Relaxed structures: Li3Cl2At

Biaxial strain was applied to Li3Cl2At in the (001) plane. Positive strain is tensile. Indices refer to the conventional cell of the ordered crystal (Imm2). The atoms and the rest of the lattice relaxed, so that the only stress is the imposed one.

Li3Cl2At (Imm2), relaxed in PBEsol (our DFT code):
{"group": "Imm2", "cell": {"a": 4.189, "b": 12.555, "c": 5.537}, "sites": [["At", "2b", 0, 0.5, 0.8448], ["Cl", "4d", 0, 0.1742, 0.8357], ["Li", "2a", 0, 0, 0.0027], ["Li", "4d", 0, 0.3092, 0.1301]]}

Li3Cl2At (Imm2), relaxed in AM05 (ABINIT):
{"group": "Imm2", "cell": {"a": 4.21, "b": 12.643, "c": 5.711}, "sites": [["At", "2b", 0, 0.5, 0.8435], ["Cl", "4d", 0, 0.1738, 0.837], ["Li", "2a", 0, 0, 0.0087], ["Li", "4d", 0, 0.3095, 0.1264]]}

Li3Cl2At (Imm2), relaxed in HISS (our DFT code):
{"group": "Imm2", "cell": {"a": 4.191, "b": 12.571, "c": 5.632}, "sites": [["At", "2b", 0, 0.5, 0.8438], ["Cl", "4d", 0, 0.1739, 0.8365], ["Li", "2a", 0, 0, 0.0062], ["Li", "4d", 0, 0.3093, 0.128]]}

Li3Cl2At (Imm2), relaxed in HSE06 (our DFT code):
{"group": "Imm2", "cell": {"a": 4.194, "b": 12.59, "c": 5.682}, "sites": [["At", "2b", 0, 0.5, 0.1568], ["Cl", "4d", 0, 0.1737, 0.1632], ["Li", "2a", 0, 0, 0.9912], ["Li", "4d", 0, 0.3095, 0.8733]]}

Li3Cl2At (Imm2), relaxed in rev-vdW-DF2 (CP2K):
{"group": "Imm2", "cell": {"a": 4.242, "b": 12.654, "c": 5.528}, "sites": [["At", "2b", 0, 0.5, 0.8442], ["Cl", "4d", 0, 0.1746, 0.8352], ["Li", "2a", 0, 0, 0.0014], ["Li", "4d", 0, 0.3093, 0.1315]]}

Li3Cl2At (Imm2), -2.4% biaxial strain in the (001) plane, relaxed in r2SCAN (our DFT code):
{"group": "Imm2", "cell": {"a": 4.122, "b": 12.344, "c": 5.83}, "sites": [["At", "2b", 0, 0.5, 0.843], ["Cl", "4d", 0, 0.1732, 0.8363], ["Li", "2a", 0, 0, 0.0125], ["Li", "4d", 0, 0.3086, 0.1255]]}

Li3Cl2At (Imm2), -2.4% biaxial strain in the (001) plane, relaxed in PBEsol (our DFT code):
{"group": "Imm2", "cell": {"a": 4.088, "b": 12.255, "c": 5.78}, "sites": [["At", "2b", 0, 0.5, 0.8443], ["Cl", "4d", 0, 0.1733, 0.8357], ["Li", "2a", 0, 0, 0.0111], ["Li", "4d", 0, 0.3081, 0.1261]]}

Li3Cl2At (Imm2), -2.4% biaxial strain in the (001) plane, relaxed in HISS (our DFT code):
{"group": "Imm2", "cell": {"a": 4.088, "b": 12.266, "c": 5.856}, "sites": [["At", "2b", 0, 0.5, 0.8432], ["Cl", "4d", 0, 0.173, 0.8365], ["Li", "2a", 0, 0, 0.0133], ["Li", "4d", 0, 0.3084, 0.1248]]}

Li3Cl2At (Imm2), -2.4% biaxial strain in the (001) plane, relaxed in HSE06 (our DFT code):
{"group": "Imm2", "cell": {"a": 4.091, "b": 12.274, "c": 5.902}, "sites": [["At", "2b", 0, 0.5, 0.8425], ["Cl", "4d", 0, 0.1727, 0.8367], ["Li", "2a", 0, 0, 0.0152], ["Li", "4d", 0, 0.3087, 0.1239]]}

Li3Cl2At (Imm2), -2.4% biaxial strain in the (001) plane, relaxed in rev-vdW-DF2 (CP2K):
{"group": "Imm2", "cell": {"a": 4.141, "b": 12.353, "c": 5.773}, "sites": [["At", "2b", 0, 0.5, 0.8438], ["Cl", "4d", 0, 0.1736, 0.8353], ["Li", "2a", 0, 0, 0.0106], ["Li", "4d", 0, 0.3082, 0.127]]}

Li3Cl2At (Imm2), -1.2% biaxial strain in the (001) plane, relaxed in r2SCAN (our DFT code):
{"group": "Imm2", "cell": {"a": 4.173, "b": 12.496, "c": 5.721}, "sites": [["At", "2b", 0, 0.5, 0.8434], ["Cl", "4d", 0, 0.1738, 0.8363], ["Li", "2a", 0, 0, 0.0092], ["Li", "4d", 0, 0.3091, 0.1269]]}

Li3Cl2At (Imm2), -1.2% biaxial strain in the (001) plane, relaxed in PBEsol (our DFT code):
{"group": "Imm2", "cell": {"a": 4.138, "b": 12.405, "c": 5.663}, "sites": [["At", "2b", 0, 0.5, 0.8446], ["Cl", "4d", 0, 0.1738, 0.8357], ["Li", "2a", 0, 0, 0.0068], ["Li", "4d", 0, 0.3086, 0.1281]]}

Li3Cl2At (Imm2), -1.2% biaxial strain in the (001) plane, relaxed in HISS (our DFT code):
{"group": "Imm2", "cell": {"a": 4.139, "b": 12.417, "c": 5.751}, "sites": [["At", "2b", 0, 0.5, 0.8435], ["Cl", "4d", 0, 0.1734, 0.8365], ["Li", "2a", 0, 0, 0.0101], ["Li", "4d", 0, 0.3089, 0.1262]]}

Li3Cl2At (Imm2), -1.2% biaxial strain in the (001) plane, relaxed in HSE06 (our DFT code):
{"group": "Imm2", "cell": {"a": 4.141, "b": 12.425, "c": 5.802}, "sites": [["At", "2b", 0, 0.5, 0.157], ["Cl", "4d", 0, 0.1732, 0.1633], ["Li", "2a", 0, 0, 0.9875], ["Li", "4d", 0, 0.3091, 0.875]]}

Li3Cl2At (Imm2), -1.2% biaxial strain in the (001) plane, relaxed in rev-vdW-DF2 (CP2K):
{"group": "Imm2", "cell": {"a": 4.192, "b": 12.505, "c": 5.65}, "sites": [["At", "2b", 0, 0.5, 0.8439], ["Cl", "4d", 0, 0.1741, 0.8353], ["Li", "2a", 0, 0, 0.0059], ["Li", "4d", 0, 0.3088, 0.1293]]}

Li3Cl2At (Imm2), +1.2% biaxial strain in the (001) plane, relaxed in r2SCAN (our DFT code):
{"group": "Imm2", "cell": {"a": 4.274, "b": 12.8, "c": 5.482}, "sites": [["At", "2b", 0, 0.5, 0.8439], ["Cl", "4d", 0, 0.1748, 0.8363], ["Li", "2a", 0, 0, 0], ["Li", "4d", 0, 0.3099, 0.1313]]}

Li3Cl2At (Imm2), +1.2% biaxial strain in the (001) plane, relaxed in PBEsol (our DFT code):
{"group": "Imm2", "cell": {"a": 4.239, "b": 12.707, "c": 5.398}, "sites": [["At", "2b", 0, 0.5, 0.845], ["Cl", "4d", 0, 0.1747, 0.8358], ["Li", "2a", 0, 0, 0.997], ["Li", "4d", 0, 0.3098, 0.1327]]}

Li3Cl2At (Imm2), +1.2% biaxial strain in the (001) plane, relaxed in HISS (our DFT code):
{"group": "Imm2", "cell": {"a": 4.239, "b": 12.718, "c": 5.519}, "sites": [["At", "2b", 0, 0.5, 0.8441], ["Cl", "4d", 0, 0.1743, 0.8365], ["Li", "2a", 0, 0, 0.002], ["Li", "4d", 0, 0.3096, 0.1299]]}

Li3Cl2At (Imm2), +1.2% biaxial strain in the (001) plane, relaxed in HSE06 (our DFT code):
{"group": "Imm2", "cell": {"a": 4.242, "b": 12.727, "c": 5.581}, "sites": [["At", "2b", 0, 0.5, 0.8436], ["Cl", "4d", 0, 0.1739, 0.8368], ["Li", "2a", 0, 0, 0.0056], ["Li", "4d", 0, 0.3097, 0.1281]]}

Li3Cl2At (Imm2), +1.2% biaxial strain in the (001) plane, relaxed in rev-vdW-DF2 (CP2K):
{"group": "Imm2", "cell": {"a": 4.294, "b": 12.809, "c": 5.381}, "sites": [["At", "2b", 0, 0.5, 0.8445], ["Cl", "4d", 0, 0.1751, 0.8351], ["Li", "2a", 0, 0, 0.9951], ["Li", "4d", 0, 0.3098, 0.1346]]}

Li3Cl2At (Imm2), +2.4% biaxial strain in the (001) plane, relaxed in r2SCAN (our DFT code):
{"group": "Imm2", "cell": {"a": 4.325, "b": 12.952, "c": 5.344}, "sites": [["At", "2b", 0, 0.5, 0.8443], ["Cl", "4d", 0, 0.1753, 0.8362], ["Li", "2a", 0, 0, 0.9942], ["Li", "4d", 0, 0.3103, 0.1341]]}

Li3Cl2At (Imm2), +2.4% biaxial strain in the (001) plane, relaxed in PBEsol (our DFT code):
{"group": "Imm2", "cell": {"a": 4.289, "b": 12.857, "c": 5.246}, "sites": [["At", "2b", 0, 0.5, 0.1545], ["Cl", "4d", 0, 0.1753, 0.1643], ["Li", "2a", 0, 0, 0.0115], ["Li", "4d", 0, 0.3102, 0.8632]]}

Li3Cl2At (Imm2), +2.4% biaxial strain in the (001) plane, relaxed in AM05 (ABINIT):
{"group": "Imm2", "cell": {"a": 4.31, "b": 12.943, "c": 5.476}, "sites": [["At", "2b", 0, 0.5, 0.8438], ["Cl", "4d", 0, 0.1743, 0.837], ["Li", "2a", 0, 0, 0.0007], ["Li", "4d", 0, 0.3103, 0.1303]]}

Li3Cl2At (Imm2), +2.4% biaxial strain in the (001) plane, relaxed in HISS (our DFT code):
{"group": "Imm2", "cell": {"a": 4.289, "b": 12.869, "c": 5.389}, "sites": [["At", "2b", 0, 0.5, 0.8445], ["Cl", "4d", 0, 0.1747, 0.8364], ["Li", "2a", 0, 0, 0.9968], ["Li", "4d", 0, 0.31, 0.1325]]}

Li3Cl2At (Imm2), +2.4% biaxial strain in the (001) plane, relaxed in HSE06 (our DFT code):
{"group": "Imm2", "cell": {"a": 4.292, "b": 12.877, "c": 5.462}, "sites": [["At", "2b", 0, 0.5, 0.1562], ["Cl", "4d", 0, 0.1744, 0.1634], ["Li", "2a", 0, 0, 0.9986], ["Li", "4d", 0, 0.3101, 0.8697]]}

Li3Cl2At (Imm2), +2.4% biaxial strain in the (001) plane, relaxed in rev-vdW-DF2 (CP2K):
{"group": "Imm2", "cell": {"a": 4.345, "b": 12.961, "c": 5.229}, "sites": [["At", "2b", 0, 0.5, 0.1555], ["Cl", "4d", 0, 0.1758, 0.1653], ["Li", "2a", 0, 0, 0.0127], ["Li", "4d", 0, 0.3102, 0.8612]]}

Li3Cl2At (Imm2), +2.4% biaxial strain in the (001) plane, other dimensions held, relaxed in r2SCAN (our DFT code):
{"group": "Imm2", "cell": {"a": 4.325, "b": 12.952, "c": 5.604}, "sites": [["At", "2b", 0, 0.5, 0.8432], ["Cl", "4d", 0, 0.1744, 0.8368], ["Li", "2a", 0, 0, 0.0042], ["Li", "4d", 0, 0.3097, 0.129]]}

Li3Cl2At (Imm2), +2.4% biaxial strain in the (001) plane, other dimensions held, relaxed in PBEsol (our DFT code):
{"group": "Imm2", "cell": {"a": 4.289, "b": 12.857, "c": 5.539}, "sites": [["At", "2b", 0, 0.5, 0.1557], ["Cl", "4d", 0, 0.1742, 0.1636], ["Li", "2a", 0, 0, 0.9985], ["Li", "4d", 0, 0.3095, 0.8698]]}

Li3Cl2At (Imm2), +2.4% biaxial strain in the (001) plane, other dimensions held, relaxed in HISS (our DFT code):
{"group": "Imm2", "cell": {"a": 4.289, "b": 12.869, "c": 5.637}, "sites": [["At", "2b", 0, 0.5, 0.1567], ["Cl", "4d", 0, 0.1739, 0.1627], ["Li", "2a", 0, 0, 0.9945], ["Li", "4d", 0, 0.3095, 0.8722]]}

Li3Cl2At (Imm2), +2.4% biaxial strain in the (001) plane, other dimensions held, relaxed in HSE06 (our DFT code):
{"group": "Imm2", "cell": {"a": 4.292, "b": 12.877, "c": 5.695}, "sites": [["At", "2b", 0, 0.5, 0.1574], ["Cl", "4d", 0, 0.1737, 0.1626], ["Li", "2a", 0, 0, 0.9911], ["Li", "4d", 0, 0.3096, 0.8737]]}

Li3Cl2At (Imm2), +2.4% biaxial strain in the (001) plane, other dimensions held, relaxed in rev-vdW-DF2 (CP2K):
{"group": "Imm2", "cell": {"a": 4.345, "b": 12.961, "c": 5.52}, "sites": [["At", "2b", 0, 0.5, 0.1559], ["Cl", "4d", 0, 0.1745, 0.1643], ["Li", "2a", 0, 0, 0.9997], ["Li", "4d", 0, 0.3095, 0.8684]]}
